Relaxed point defects in LiCu3P4Y8O8 (P63mc)

Each is one defect in a periodic cell, named by the atoms that it adds and removes. Nearby atoms may have rearranged, and its site needn't be the most stable one. Unless it was free, the lattice is the bulk crystal's, which may come from another functional.

Y in place of one O atom (Cu18Li6O47P24Y49, charge +2, atomic moments summing to 0.9 μB), relaxed in r2SCAN:
144
Lattice="11.6319 6.7157 0 0 13.4314 0 0 0 14.099" pbc="T T T"
Y 11.629 13.381 0.21
O 4.004 4.408 0.819
O 1.958 7.815 0.805
O 5.826 7.823 0.845
O 9.662 7.816 0.84
O 7.629 11.123 0.821
O 0.003 11.263 0.818
O 1.97 14.53 0.837
O 5.807 14.54 0.844
O 9.67 14.524 0.797
O 3.859 11.188 0.998
O 7.774 17.902 0.998
Y 0.002 2.09 1.437
Y 5.844 5.608 1.415
Y 9.722 5.633 1.415
Y 3.879 8.9 1.413
Y 7.737 8.923 1.435
Y 1.914 12.349 1.416
Y 5.79 12.324 1.414
Y 3.896 15.639 1.435
Y 7.758 15.616 1.409
Y 2.299 5.52 1.596
Y 0.003 9.176 1.601
Y 9.338 12.235 1.599
Li -0.001 4.473 3.116
Li 3.864 11.183 3.174
Li 7.769 17.899 3.171
P 0.002 6.72 3.357
P 0.002 0.016 3.523
P 1.957 3.358 3.529
P 3.909 6.706 3.542
P 9.676 10.073 3.532
P 7.727 13.422 3.545
Cu 1.949 1.128 3.578
P 7.765 6.713 3.573
Cu 1.941 7.824 3.567
Cu 5.829 7.823 3.562
Cu 9.684 7.846 3.577
P 5.79 10.049 3.584
P 1.932 10.067 3.583
P 3.874 13.43 3.572
Cu 5.805 14.542 3.555
Cu 9.691 14.538 3.573
P 5.843 16.765 3.583
P 9.704 16.784 3.579
Cu 3.926 4.443 3.687
Cu 0.001 11.227 3.651
Cu 7.703 11.159 3.681
Y 0 2.266 5.616
Y 1.918 5.571 5.62
Y 5.864 5.578 5.637
Y 9.66 5.585 5.634
Y 3.883 8.979 5.634
Y 1.974 12.3 5.634
Y 5.772 12.295 5.638
Y 9.713 12.284 5.619
Y 7.749 15.694 5.636
Y 7.746 8.934 5.677
Y 0 8.963 5.674
Y 3.886 15.648 5.677
O 0.001 4.495 6.178
O 3.871 4.459 6.198
O 1.902 7.82 6.197
O 5.826 7.833 6.23
O 9.685 7.839 6.214
O 0 11.176 6.211
O 3.874 11.184 6.219
O 7.759 11.175 6.202
O 9.726 14.536 6.196
O 1.947 14.554 6.215
O 5.808 14.55 6.234
O 7.76 17.899 6.219
O -0.001 2.251 7.887
O 1.937 5.589 7.896
O 5.813 5.586 7.893
O 3.862 8.941 7.904
O 1.939 12.302 7.891
O 5.818 12.303 7.896
O 9.694 12.304 7.895
O 7.767 15.657 7.908
O 9.691 19.02 7.891
O 7.754 8.949 8.026
O 3.874 15.666 8.024
O 11.63 15.667 8.035
Y 1.962 7.806 8.449
Y 9.668 14.52 8.448
Y 3.883 4.502 8.454
Y 7.75 4.482 8.487
Y 5.791 7.806 8.464
Y 9.719 7.805 8.455
Y 3.881 11.197 8.488
Y 7.747 11.217 8.456
Y 11.63 11.193 8.466
Y 1.909 14.52 8.455
Y 5.835 14.522 8.466
Y 11.631 17.953 8.46
Li 7.758 8.944 10.227
Li 3.872 15.66 10.229
Li 11.631 15.664 10.225
Cu 11.631 8.922 10.498
Cu 3.904 8.965 10.518
Cu 7.724 15.681 10.513
P 1.933 3.351 10.588
P 5.8 3.369 10.588
Cu 1.938 5.594 10.57
Cu 5.814 5.596 10.608
P 3.878 6.714 10.592
P 7.753 6.7 10.587
P 1.951 10.074 10.613
P 5.826 10.082 10.588
P 9.694 10.068 10.587
Cu 1.94 12.299 10.6
Cu 5.817 12.313 10.605
Cu 9.693 12.309 10.576
P 3.872 13.416 10.585
P 7.748 13.429 10.595
P 11.628 13.423 10.646
P 9.676 16.79 10.614
Cu 9.691 19.018 10.598
P 11.63 20.126 10.558
Y 2.085 7.946 12.548
Y 11.631 11.006 12.521
Y 9.542 14.667 12.543
Y 3.869 4.444 12.668
Y 7.743 4.495 12.705
Y 5.861 7.848 12.667
Y 9.667 7.826 12.67
Y 3.888 11.21 12.705
Y 7.761 11.16 12.669
Y 1.963 14.541 12.669
Y 5.768 14.564 12.667
Y 11.631 17.86 12.674
O 7.765 8.944 13.236
O 3.866 15.66 13.235
O 0 2.201 13.302
O 5.846 5.598 13.261
O 0 8.858 13.298
O 3.934 9.007 13.271
O 1.958 12.294 13.259
O 5.786 12.313 13.262
O 7.694 15.722 13.268
O 9.675 19.012 13.261
O 1.84 5.562 13.387
O 9.792 12.269 13.385

Y in place of one O atom (Cu18Li6O47P24Y49, charge +4, atomic moments summing to 0.5 μB), relaxed in r2SCAN:
144
Lattice="11.6319 6.7157 0 0 13.4314 0 0 0 14.099" pbc="T T T"
O 1.956 7.739 0.678
O 9.672 14.452 0.674
O 3.982 4.433 0.844
O 5.814 7.831 0.845
O 7.649 11.148 0.846
O 0 11.275 0.842
O 5.819 14.547 0.844
O 9.658 7.807 0.858
O 1.974 14.52 0.857
O 3.874 11.191 0.997
O 7.758 17.909 0.997
Y 5.823 5.611 1.416
Y 9.704 5.631 1.423
Y 3.873 8.894 1.395
Y 7.735 8.928 1.444
Y 1.931 12.345 1.424
Y 5.809 12.326 1.415
Y 3.898 15.644 1.444
Y 7.76 15.611 1.393
Y 0.002 2.071 1.495
Y 2.208 5.499 1.641
Y 0 9.197 1.602
Y 9.425 12.211 1.647
P 0.001 6.707 3.218
Li 3.872 11.175 3.173
Li 7.761 17.893 3.171
P 1.954 3.342 3.491
P 3.895 6.707 3.542
Cu 5.819 7.817 3.549
P 1.926 10.049 3.544
P 9.679 10.058 3.492
P 7.739 13.422 3.545
Cu 5.812 14.535 3.545
P 9.709 16.767 3.541
P 0.001 0.008 3.55
P 7.757 6.709 3.58
Cu 1.919 7.81 3.572
Cu 9.676 7.835 3.583
P 5.796 10.043 3.591
Cu 0.001 11.221 3.649
P 3.88 13.423 3.579
Cu 1.956 14.547 3.583
Cu 9.71 14.526 3.575
P 5.839 16.759 3.588
Cu 3.923 4.438 3.662
Cu 7.707 11.154 3.663
Li 0.001 4.488 3.802
Y 0 2.203 5.632
Y 5.862 5.577 5.629
Y 9.653 5.584 5.627
Y 3.899 8.983 5.625
Y 1.98 12.298 5.628
Y 5.772 12.293 5.631
Y 9.65 12.31 5.649
Y 7.733 15.699 5.627
Y 1.982 5.595 5.65
Y 7.733 8.931 5.669
Y 0 8.968 5.68
Y 3.899 15.646 5.669
O 0 4.512 6.044
O 3.862 4.46 6.213
O 1.904 7.831 6.184
O 5.821 7.832 6.227
O 9.684 7.841 6.21
O -0.001 11.153 6.206
O 3.873 11.18 6.211
O 7.77 11.178 6.215
O 5.812 14.549 6.227
O 9.726 14.547 6.185
O 1.948 14.554 6.21
O 7.76 17.896 6.21
O 0 2.274 7.886
O 1.911 5.608 7.908
O 5.806 5.591 7.89
O 9.689 5.594 7.881
O 3.867 8.941 7.912
O 1.941 12.307 7.882
O 5.824 12.308 7.893
O 9.72 12.324 7.908
O 7.763 15.657 7.914
O 7.748 8.946 8.012
O 3.882 15.661 8.011
O -0.001 8.923 8.069
Y 1.984 7.825 8.441
Y 9.696 7.805 8.444
Y 11.63 11.191 8.428
Y 1.932 14.519 8.444
Y 9.647 14.539 8.439
Y 3.887 4.493 8.469
Y 7.737 4.5 8.474
Y 5.805 7.807 8.456
Y 3.894 11.214 8.476
Y 7.744 11.208 8.471
Y 5.823 14.523 8.456
Y 11.63 17.969 8.451
Li 11.631 15.663 10.168
Li 7.757 8.945 10.255
Li 3.873 15.658 10.253
Cu -0.001 2.194 10.394
Cu 7.701 15.71 10.449
P 1.936 3.359 10.539
Cu 3.931 8.994 10.456
P 9.694 10.077 10.54
P 5.783 3.387 10.59
Cu 1.921 5.615 10.597
Cu 5.792 5.613 10.618
Cu 9.685 5.607 10.582
P 3.861 6.733 10.617
P 7.743 6.706 10.586
P 1.955 10.103 10.586
P 5.845 10.105 10.589
Cu 1.945 12.316 10.582
Cu 5.84 12.334 10.617
Cu 9.709 12.329 10.61
P -0.001 13.414 10.553
P 3.881 13.419 10.586
P 7.768 13.449 10.624
P 9.674 16.824 10.583
P 11.629 13.446 10.855
Y 0.003 4.129 12.429
Y 2.136 8.105 12.457
Y 9.494 14.836 12.454
Y 3.841 4.425 12.71
Y 7.709 4.532 12.704
Y 9.669 7.807 12.688
Y 5.861 7.864 12.669
Y 7.789 11.139 12.711
Y -0.001 11.193 12.683
Y 3.921 11.245 12.704
Y 1.962 14.519 12.687
Y 5.768 14.58 12.668
O 3.854 2.232 13.242
O 7.777 8.946 13.242
O 0.002 2.145 13.337
O 5.814 5.611 13.259
O 9.668 5.581 13.263
O 3.96 9.049 13.264
O 1.963 12.294 13.263
O 5.816 12.325 13.26
O 11.629 15.659 13.327
O 7.669 15.769 13.265
O 1.661 5.264 13.519
O 9.979 11.959 13.533
Y 11.626 13.438 14.001

Y in place of one O atom (Cu18Li6O47P24Y49, charge -2, atomic moments summing to 1.1 μB), loosely relaxed in r2SCAN:
144
Lattice="11.6319 6.7157 0 0 13.4314 0 0 0 14.099" pbc="T T T"
Y 0.01 6.683 0.096
O 4.022 4.326 0.814
O 9.684 7.801 0.833
O 7.609 11.018 0.827
O 1.946 14.513 0.831
O 11.628 17.984 0.837
O 1.854 7.87 0.872
O 5.918 7.861 0.864
O 5.688 14.591 0.868
O 9.795 14.604 0.873
O 7.784 4.501 1.016
O 3.844 11.21 1.018
Y 0.005 2.07 1.44
Y 5.776 5.646 1.381
Y 9.72 5.625 1.423
Y 3.896 8.825 1.402
Y 7.78 8.914 1.419
Y 1.914 12.338 1.423
Y 5.878 12.38 1.372
Y 7.736 15.511 1.388
Y 3.841 15.645 1.416
Y 2.346 5.629 1.5
Y 9.262 12.363 1.483
Y 0.015 9.18 1.592
Li 11.625 11.247 2.952
Li 3.897 11.181 3.063
Li 7.744 17.885 3.063
P 0.002 0.017 3.539
P 1.928 3.376 3.541
P 0.005 6.732 3.501
P 9.7 10.091 3.536
Cu 1.946 1.137 3.589
Cu 3.9 4.454 3.644
P 3.917 6.72 3.577
P 7.773 6.7 3.599
Cu 1.952 7.845 3.565
Cu 5.848 7.829 3.556
Cu 9.684 7.854 3.589
P 1.95 10.09 3.601
P 5.804 10.057 3.619
Cu 7.727 11.17 3.638
P 3.864 13.421 3.599
P 7.719 13.436 3.588
Cu 5.783 14.552 3.556
Cu 9.685 14.558 3.555
P 5.829 16.777 3.613
P 9.693 16.803 3.598
Cu 0.004 11.225 3.668
Y 0 2.286 5.605
Y 1.905 5.584 5.604
Y 5.856 5.575 5.628
Y 9.651 5.576 5.63
Y 3.894 8.981 5.633
Y 1.985 12.293 5.632
Y 5.783 12.296 5.627
Y 9.724 12.3 5.602
Y 7.742 15.691 5.632
Y 0.001 8.944 5.67
Y 7.75 8.945 5.665
Y 3.881 15.661 5.666
O 0 4.487 6.203
O 3.866 4.459 6.215
O 1.915 7.835 6.223
O 5.835 7.834 6.242
O 9.687 7.837 6.215
O 0 11.17 6.217
O 3.878 11.184 6.234
O 7.765 11.172 6.216
O 1.945 14.552 6.218
O 5.795 14.555 6.243
O 9.717 14.553 6.226
O 7.756 17.897 6.234
O -0.001 2.246 7.882
O 1.936 5.593 7.889
O 5.81 5.586 7.889
O 3.872 8.938 7.899
O 1.938 12.296 7.888
O 5.819 12.304 7.886
O 9.696 12.308 7.886
O 7.758 15.655 7.903
O 9.692 19.014 7.886
O 3.869 2.234 8.008
O 7.762 8.949 8.007
O 11.63 15.66 8.03
Y 3.881 4.495 8.461
Y 7.745 4.473 8.495
Y 1.961 7.808 8.465
Y 5.803 7.81 8.472
Y 9.71 7.804 8.453
Y 3.886 11.189 8.495
Y 7.747 11.214 8.46
Y 11.63 11.199 8.47
Y 1.918 14.519 8.454
Y 5.828 14.524 8.475
Y 9.664 14.519 8.466
Y 11.629 17.932 8.465
Li 7.755 8.946 10.338
Li 11.629 15.641 10.323
Li 3.88 15.657 10.344
Cu 0.001 2.192 10.468
Cu 3.905 8.955 10.532
Cu 7.727 15.67 10.534
P 11.629 20.115 10.534
P 1.93 3.341 10.558
P 5.809 3.367 10.565
Cu 1.945 5.586 10.582
Cu 5.826 5.592 10.618
P 3.886 6.706 10.581
P 7.762 6.693 10.556
P 1.954 10.057 10.596
P 5.819 10.081 10.557
P 9.702 10.058 10.556
Cu 1.933 12.283 10.592
Cu 5.803 12.308 10.622
Cu 9.685 12.298 10.587
P 3.86 13.405 10.555
P 7.739 13.419 10.577
P 11.627 13.401 10.624
P 9.675 16.773 10.599
Cu 9.696 19.003 10.597
Y 0.008 4.241 12.508
Y 2.154 7.894 12.615
Y 9.455 14.582 12.634
Y 3.875 4.509 12.696
Y 7.774 4.503 12.732
Y 5.823 7.826 12.705
Y 9.666 7.817 12.662
Y 0 11.098 12.682
Y 3.847 11.207 12.737
Y 7.748 11.251 12.711
Y 1.963 14.529 12.662
Y 5.828 14.529 12.719
O 5.917 5.58 13.242
O 7.793 8.921 13.193
O 5.694 12.276 13.236
O 3.839 15.637 13.189
O 1.797 5.521 13.333
O 0.009 8.892 13.286
O 11.629 8.877 13.289
O 3.98 9.073 13.283
O 9.857 12.209 13.339
O 1.923 12.299 13.259
O 7.657 15.812 13.283
O 9.703 19.016 13.259

Y in place of one P atom (Cu18Li6O48P23Y49, charge +2, atomic moments summing to 1.5 μB), loosely relaxed in r2SCAN:
144
Lattice="11.6319 6.7157 0 0 13.4314 0 0 0 14.099" pbc="T T T"
O 3.881 4.49 0.844
O 5.811 7.83 0.846
O 9.673 7.827 0.838
O 1.935 7.855 0.838
O 0.001 11.198 0.846
O 7.717 11.158 0.782
O 11.441 11.302 0.798
O 1.928 14.539 0.843
O 5.809 14.554 0.844
O 9.705 14.601 0.782
O 3.892 11.199 1.001
O 7.755 17.891 1
Y 9.491 12.429 1.176
Y 1.996 5.646 1.347
Y 11.616 8.878 1.345
Y 3.869 2.243 1.447
Y 5.798 5.607 1.416
Y 3.885 8.936 1.41
Y 7.736 8.93 1.397
Y 0.012 8.981 1.396
Y 1.92 12.321 1.414
Y 5.84 12.328 1.397
Y 7.752 15.64 1.397
Y 9.711 19.029 1.411
Li 11.271 11.401 2.546
Li 3.924 11.215 3.215
Li 7.757 17.857 3.219
Cu 1.906 1.192 3.516
Cu 3.797 4.469 3.52
P 7.74 6.701 3.544
Cu 5.813 7.845 3.548
Cu 9.661 7.792 3.507
Cu 1.96 7.882 3.507
P 1.945 10.092 3.544
Cu 7.925 11.14 3.533
P 7.813 13.398 3.467
Cu 9.823 14.433 3.535
Cu 5.861 14.523 3.525
Cu 11.624 17.908 3.548
P 5.749 3.342 3.565
P 3.881 6.72 3.56
P 11.628 6.713 3.562
P 5.917 10.082 3.552
P 3.858 13.495 3.566
P 9.735 16.702 3.551
P 0.162 6.584 3.659
P 9.889 9.998 3.66
Y 1.267 3.74 4.159
Y 5.846 5.561 5.617
Y 3.929 9.047 5.637
Y 9.819 12.24 5.63
Y 1.985 12.304 5.618
Y 5.863 12.28 5.62
Y 7.804 15.644 5.619
Y 9.638 18.936 5.636
Y 7.731 8.926 5.69
Y 0.014 8.988 5.691
Y 3.981 15.61 5.705
Y 2.093 5.912 5.823
Y 11.434 8.662 5.827
O 1.936 1.187 6.221
O 0.25 4.33 6.182
O 3.818 4.446 6.22
O 5.822 7.825 6.224
O 0.012 11.191 6.225
O 3.913 11.229 6.178
O 7.821 11.168 6.209
O 5.869 14.519 6.217
O 9.747 14.507 6.208
O 7.74 17.859 6.177
O 9.547 7.708 6.32
O 1.976 8.022 6.32
O 5.808 5.569 7.873
O 3.938 9.005 7.913
O 9.816 12.242 7.851
O 1.958 12.332 7.873
O 5.852 12.281 7.874
O 7.797 15.653 7.873
O 9.68 18.948 7.913
O 1.982 5.71 7.985
O 11.554 8.858 7.988
O 3.927 15.641 8.028
O 7.726 8.962 8.053
O 11.611 15.689 8.052
Y 0.064 4.439 8.506
Y 3.895 4.494 8.498
Y 5.785 7.807 8.48
Y 0.008 11.231 8.48
Y 3.902 11.214 8.484
Y 7.8 11.222 8.463
Y 1.933 14.525 8.498
Y 5.895 14.503 8.476
Y 9.689 14.496 8.462
Y 7.748 17.875 8.483
Y 9.637 7.738 8.579
Y 1.993 7.93 8.579
Li 3.894 15.66 10.231
Li 7.732 8.959 10.258
Li 11.616 15.686 10.258
P 7.755 13.43 10.499
P 1.935 3.358 10.562
P 5.822 3.362 10.599
Cu 1.951 5.604 10.58
Cu 5.823 5.589 10.602
P 0.002 6.714 10.602
P 3.893 6.726 10.592
P 7.748 6.698 10.598
Cu 11.63 8.938 10.58
Cu 3.889 8.969 10.628
P 1.95 10.086 10.597
P 5.805 10.089 10.621
P 9.694 10.07 10.602
Cu 1.948 12.308 10.603
Cu 5.815 12.321 10.577
Cu 9.696 12.31 10.608
P 3.875 13.423 10.599
Cu 7.746 15.665 10.577
P 9.673 16.789 10.62
Cu 9.686 19.008 10.629
P 11.63 20.126 10.594
Y 7.698 11.135 12.594
Y 11.6 11.21 12.644
Y 9.714 14.627 12.593
Y 3.88 4.452 12.66
Y 5.825 7.835 12.668
Y 9.661 7.84 12.651
Y 1.918 7.857 12.651
Y 0.004 11.182 12.667
Y 3.879 11.2 12.703
Y 1.962 14.56 12.659
Y 5.782 14.569 12.665
Y 7.748 17.902 12.704
O 9.576 12.38 13.118
O 0.008 2.251 13.23
O 1.93 5.582 13.231
O 7.742 8.926 13.232
O 0.018 8.976 13.231
O 3.867 2.244 13.254
O 5.835 5.58 13.277
O 9.671 5.582 13.276
O 3.877 8.98 13.275
O 1.962 12.302 13.276
O 5.79 12.323 13.259
O 7.731 15.686 13.258

Y in place of one P atom (Cu18Li6O48P23Y49, charge +4), relaxed in r2SCAN:
144
Lattice="11.6319 6.7157 0 0 13.4314 0 0 0 14.099" pbc="T T T"
O 1.919 1.294 0.838
O 3.714 4.407 0.84
O 9.586 7.767 0.84
O 1.946 7.963 0.837
O 5.898 14.504 0.843
O 5.783 7.815 0.889
O 0.001 11.23 0.889
O 7.796 11.173 0.89
O 9.732 14.525 0.89
O 3.895 11.243 1.032
O 7.721 17.868 1.032
O 0.32 4.294 1.188
Y 5.905 12.294 1.438
Y 7.816 15.602 1.439
Y 5.734 5.576 1.469
Y 1.962 5.897 1.535
Y 11.384 8.784 1.535
Y 7.702 8.925 1.469
Y 0.001 9.013 1.47
Y 3.889 8.991 1.451
Y 9.733 12.289 1.505
Y 1.913 12.394 1.468
Y 4.096 15.545 1.539
Y 9.669 19.001 1.452
Li 0.416 4.237 3.279
Li 3.893 11.276 3.262
Li 7.692 17.854 3.263
Cu 1.951 1.656 3.549
Cu 3.422 4.201 3.547
P 0.073 0.124 3.557
P 5.644 3.369 3.57
P 3.809 6.59 3.557
P 0.062 6.661 3.561
P 7.714 6.697 3.584
Cu 5.745 7.786 3.578
Cu 9.642 7.79 3.645
Cu 1.953 7.9 3.646
P 9.772 10.047 3.563
P 1.935 10.117 3.584
P 5.836 10.05 3.577
Cu 7.812 11.152 3.581
Cu 0.01 11.28 3.577
P 7.79 13.412 3.553
P 3.78 13.575 3.571
Cu 5.854 14.527 3.635
Cu 9.758 14.524 3.58
P 9.723 16.786 3.577
Y 5.804 5.559 5.639
Y 9.641 5.567 5.637
Y 3.878 9.016 5.639
Y 1.964 12.341 5.64
Y 5.826 12.291 5.646
Y 9.745 12.284 5.638
Y 7.774 15.672 5.645
Y 1.936 5.647 5.702
Y 7.725 8.932 5.676
Y 11.588 8.929 5.701
Y 0.007 8.99 5.677
Y 3.903 15.657 5.735
O 1.946 1.168 6.244
O 0.064 4.439 6.185
O 3.837 4.448 6.243
O 5.799 7.823 6.222
O 9.665 7.833 6.238
O 1.929 7.86 6.238
O 0.002 11.213 6.222
O 3.886 11.23 6.195
O 7.779 11.169 6.22
O 9.725 14.545 6.22
O 5.814 14.55 6.235
O 7.728 17.883 6.194
O 5.804 5.586 7.927
O 3.877 8.974 7.898
O 1.946 12.328 7.927
O 5.823 12.309 7.898
O 9.725 12.293 7.915
O 7.763 15.665 7.898
O 9.675 19.015 7.898
O 1.941 5.611 7.963
O 7.741 8.946 8.032
O 11.62 8.947 7.963
O 11.629 15.689 8.031
O 3.878 15.667 8.105
Y 0.01 4.473 8.475
Y 3.882 4.515 8.479
Y 5.781 7.838 8.458
Y 9.687 7.792 8.488
Y 1.968 7.863 8.488
Y 3.897 11.183 8.481
Y 7.736 11.212 8.455
Y 1.904 14.527 8.48
Y 5.875 14.518 8.481
Y 9.669 14.555 8.455
Y 7.769 17.896 8.481
Y 11.614 17.941 8.458
Li 7.736 8.957 10.248
Li 3.88 15.667 10.226
Li 11.62 15.685 10.249
Cu 9.655 12.333 10.425
Cu 5.869 5.625 10.472
Cu 1.94 12.252 10.473
P 5.847 3.375 10.624
Cu 1.945 5.607 10.577
P 3.895 6.73 10.609
P 7.783 6.719 10.615
Cu 11.626 8.944 10.58
Cu 3.891 8.957 10.626
P 1.949 10.047 10.616
P 5.809 10.084 10.609
P 9.676 10.08 10.591
Cu 5.817 12.309 10.618
P 3.878 13.395 10.625
P 7.738 13.441 10.587
P 11.616 13.443 10.59
Cu 7.758 15.671 10.618
P 9.68 16.79 10.608
Cu 9.698 19.015 10.626
P 11.629 20.125 10.611
P 1.934 3.36 10.765
Y 11.385 11.339 12.396
Y 4.144 4.571 12.46
Y 1.987 14.271 12.46
Y 9.647 7.841 12.681
Y 1.906 7.872 12.68
Y 5.852 7.866 12.709
Y 3.899 11.167 12.74
Y 7.738 11.171 12.713
Y 5.811 14.558 12.683
Y 9.708 14.57 12.712
Y 7.782 17.903 12.741
Y 11.625 17.867 12.709
O 3.848 2.253 13.276
O 1.823 5.58 13.318
O 5.864 5.598 13.331
O 3.901 8.984 13.295
O 7.738 8.967 13.275
O 11.587 9.067 13.319
O 1.966 12.267 13.331
O 5.819 12.288 13.294
O 7.783 15.679 13.293
O 11.611 15.682 13.276
O 9.676 18.989 13.296
O 9.709 12.301 13.354
Y 1.912 3.374 13.936

Y in place of one P atom (Cu18Li6O48P23Y49, charge -2, atomic moments summing to 2.7 μB), relaxed in r2SCAN:
144
Lattice="11.6319 6.7157 0 0 13.4314 0 0 0 14.099" pbc="T T T"
O 10.729 10.821 0.571
O 3.993 4.478 0.833
O 9.623 7.755 0.813
O 1.979 7.957 0.817
O 0.012 11.168 0.847
O 7.595 11.191 0.782
O 1.968 14.482 0.833
O 5.797 14.564 0.846
O 9.635 14.657 0.791
O 5.858 7.849 0.865
O 3.87 11.186 0.945
O 7.774 17.907 0.934
Y 9.369 12.439 1.206
Y 11.611 8.774 1.297
Y 5.863 5.618 1.439
Y 2.282 5.725 1.441
Y 0.012 8.925 1.402
Y 3.912 8.953 1.428
Y 7.785 8.973 1.401
Y 1.93 12.301 1.426
Y 5.757 12.347 1.413
Y 7.709 15.691 1.411
Y 9.717 18.997 1.418
Y 3.823 2.268 1.454
Li 11.424 11.3 2.07
P 0.04 6.584 3.28
P 5.751 3.359 3.533
P 7.774 6.726 3.53
Cu 9.704 7.815 3.525
Cu 5.853 7.872 3.54
P 5.901 10.103 3.536
Cu 0.017 11.152 3.52
Li 3.895 11.206 3.457
Cu 7.89 11.163 3.534
P 0.023 13.384 3.5
P 7.764 13.422 3.498
P 3.82 13.497 3.528
Cu 9.753 14.485 3.483
P 9.725 16.729 3.545
Li 7.756 17.884 3.487
Cu 1.896 1.306 3.554
P 3.937 6.731 3.592
Cu 1.921 7.79 3.569
P 1.947 10.02 3.561
P 9.864 10.046 3.612
Cu 5.811 14.542 3.559
Cu 3.744 4.427 3.656
Y 0.876 4.002 4.183
Y 5.831 12.311 5.62
Y 9.739 12.332 5.627
Y 7.76 15.666 5.617
Y 9.732 18.974 5.649
Y 3.84 2.258 5.713
Y 5.897 5.647 5.684
Y 3.937 8.943 5.663
Y 7.801 8.983 5.686
Y 1.958 12.227 5.665
Y 11.631 15.652 5.693
Y 0.036 1.672 5.779
Y 2.389 5.812 5.895
O 0.128 4.866 6.144
O 7.79 17.87 6.148
O 5.939 7.911 6.24
O 0.01 11.073 6.236
O 3.931 11.196 6.15
O 7.78 11.207 6.215
O 5.834 14.544 6.215
O 9.712 14.542 6.214
O 4.116 4.427 6.335
O 9.534 7.744 6.283
O 1.908 7.988 6.286
O 2.1 14.375 6.318
O 5.987 5.621 7.946
O 3.934 9.043 7.926
O 11.622 8.985 7.905
O 1.989 12.191 7.932
O 5.83 12.307 7.874
O 9.717 12.288 7.882
O 7.774 15.665 7.873
O 9.683 18.948 7.913
O 2.005 5.594 8.067
O 7.782 8.997 8.085
O 11.614 15.645 8.083
O 3.898 15.66 8.096
Y 0.056 4.497 8.403
Y 3.994 4.542 8.544
Y 5.784 7.814 8.469
Y 9.728 7.766 8.501
Y 2.046 7.861 8.528
Y 0.013 11.223 8.473
Y 3.92 11.199 8.48
Y 7.78 11.249 8.468
Y 1.928 14.476 8.518
Y 5.863 14.526 8.451
Y 9.667 14.505 8.476
Y 7.798 17.88 8.481
Li 0.002 8.94 10.194
Li 7.765 8.963 10.179
Li 3.884 15.669 10.187
Cu 1.952 5.591 10.55
P 0.011 13.407 10.525
P 7.736 13.445 10.484
Cu 0.005 2.226 10.582
P 1.939 3.352 10.637
P 5.819 3.377 10.613
Cu 5.852 5.611 10.636
P 0.004 6.698 10.625
P 3.899 6.719 10.625
P 7.782 6.72 10.623
Cu 3.902 8.958 10.638
P 1.951 10.05 10.631
P 5.821 10.085 10.615
P 9.705 10.08 10.63
Cu 1.95 12.278 10.594
Cu 5.808 12.323 10.587
Cu 9.688 12.319 10.623
P 3.87 13.421 10.594
Cu 7.739 15.678 10.578
P 9.686 16.784 10.604
Cu 9.706 19.01 10.61
Y 7.69 11.158 12.611
Y 9.682 14.653 12.617
Y 3.853 4.45 12.679
Y 7.757 4.49 12.695
Y 1.917 7.834 12.678
Y 5.848 7.841 12.691
Y 9.653 7.828 12.652
Y 11.556 11.135 12.683
Y 0.015 11.154 12.678
Y 3.868 11.183 12.698
Y 1.993 14.537 12.658
Y 5.77 14.58 12.682
O 9.456 12.507 13.108
O 0.047 2.082 13.169
O 0.004 8.949 13.234
O 7.754 8.958 13.237
O 5.745 12.346 13.241
O 7.692 15.715 13.245
O 3.875 2.248 13.254
O 5.86 5.608 13.271
O 3.925 8.972 13.267
O 1.948 12.273 13.26
O 9.708 18.985 13.253
O 1.866 5.564 13.354
